Relaxed surfaces of Hf11Zr7N24 (Amm2)

Miller indices refer to the conventional cell with roughly a = 31.2 Å, b = 3.1 Å, c = 10.4 Å. A slab's termination, or an adsorbate's site, needn't be the most stable one. Unless it was free, the lattice is the bulk crystal's, which may come from another functional.

A (100) slab (22 Hf, 48 N and 14 Zr atoms), relaxed in r2SCAN:
84
Lattice="3.1045 0 0 0 10.3787 0 0 0 46.3343" pbc="T T F"
N 1.552 0.14 7.439
Zr 0 9.333 7.935
N 1.552 7.773 8.705
N 0 2.804 8.981
Zr 1.552 1.513 9.08
Zr 0 6.562 9.592
N 0 10.222 9.889
N 1.552 5.229 10.346
Zr 0 3.711 10.841
Zr 1.552 9.136 10.938
N 1.552 2.265 11.442
N 0 7.603 11.361
Zr 1.552 6.304 12.72
N 1.552 10.107 12.744
Zr 0 1.264 12.834
N 0 4.893 12.818
N 1.552 2.408 14.143
N 0 7.575 14.103
Hf 1.552 8.988 14.589
Hf 0 3.852 14.656
N 0 0.021 15.322
N 1.552 5.185 15.433
Hf 1.552 1.354 16.127
Hf 0 6.571 16.152
N 0 2.799 16.649
N 1.552 8.015 16.631
N 1.552 0.26 17.967
Hf 1.552 3.99 17.957
N 0 5.46 17.982
Hf 0 9.181 17.997
N 0 2.818 19.315
N 1.552 7.994 19.314
Hf 1.552 1.373 19.801
Hf 0 6.551 19.818
N 0 10.373 20.54
N 1.552 5.202 20.6
Hf 0 3.825 21.342
Hf 1.552 9.022 21.324
N 1.552 2.378 21.831
N 0 7.581 21.828
Hf 0 1.207 23.182
N 0 4.933 23.175
Hf 1.552 6.396 23.152
N 1.552 10.122 23.159
N 1.552 2.392 24.507
N 0 7.568 24.504
Hf 0 3.833 25.01
Hf 1.552 9.015 24.992
N 0 0.012 25.734
N 1.552 5.183 25.794
Hf 1.552 1.362 26.516
Hf 0 6.562 26.534
N 0 2.805 27.02
N 1.552 8.008 27.019
Hf 1.552 3.991 28.337
N 1.552 0.271 28.352
N 0 5.45 28.367
Hf 0 9.179 28.377
N 0 2.826 29.703
N 1.552 7.988 29.685
Hf 1.552 1.382 30.182
Hf 0 6.543 30.208
N 0 10.374 30.901
N 1.552 5.21 31.012
Hf 0 3.798 31.745
Hf 1.552 9.041 31.678
N 1.552 2.386 32.231
N 0 7.598 32.191
Zr 1.552 6.454 33.5
N 1.552 10.082 33.517
Zr 0 1.115 33.615
N 0 4.918 33.591
N 0 7.455 34.893
N 1.552 2.414 34.973
Zr 0 3.946 35.396
Zr 1.552 8.901 35.493
N 0 0.04 35.988
N 1.552 5.032 36.445
Zr 1.552 1.372 36.743
Zr 0 6.703 37.254
N 1.552 7.993 37.353
N 0 2.584 37.629
Zr 1.552 4.144 38.399
N 0 5.329 38.895

A (100) slab (11 Hf, 24 N and 7 Zr atoms), relaxed in r2SCAN with the first 28 atoms held:
42
Lattice="3.1045 0 0 1.5522 5.1894 0 0 0 44.9815" pbc="T T F"
N 1.552 2.392 12.773
Hf 3.104 3.826 13.267
N 3.104 0.006 14.02
Hf 1.552 1.367 14.784
N 3.104 2.81 15.287
N 1.552 0.261 16.62
Hf 1.552 3.986 16.625
N 3.104 2.806 17.961
Hf 1.552 1.361 18.455
N 1.552 5.187 19.216
Hf 3.104 3.823 19.98
N 1.552 2.38 20.476
Hf 3.104 1.202 21.814
N 3.104 4.928 21.814
N 1.552 2.38 23.152
Hf 3.104 3.823 23.649
N 1.552 5.187 24.413
Hf 1.552 1.361 25.173
N 3.104 2.806 25.667
N 1.552 0.261 27.008
Hf 1.552 3.986 27.004
N 3.104 2.81 28.342
Hf 1.552 1.367 28.845
N 3.104 0.006 29.609
Hf 3.104 3.826 30.361
N 1.552 2.392 30.856
Zr 3.104 1.192 32.205
N 3.104 4.909 32.205
N 3.104 2.751 7.688
Zr 1.552 1.526 8.155
N 3.104 0.09 8.949
Zr 3.104 3.899 9.508
N 1.552 2.384 10.089
Zr 3.104 1.192 11.386
N 3.104 4.913 11.46
N 1.552 2.292 33.574
Zr 3.104 3.793 34.003
N 1.552 5.083 34.983
Zr 1.552 1.363 35.66
N 3.104 2.798 36.159
Zr 1.552 4.205 36.992
N 1.552 0.25 37.436
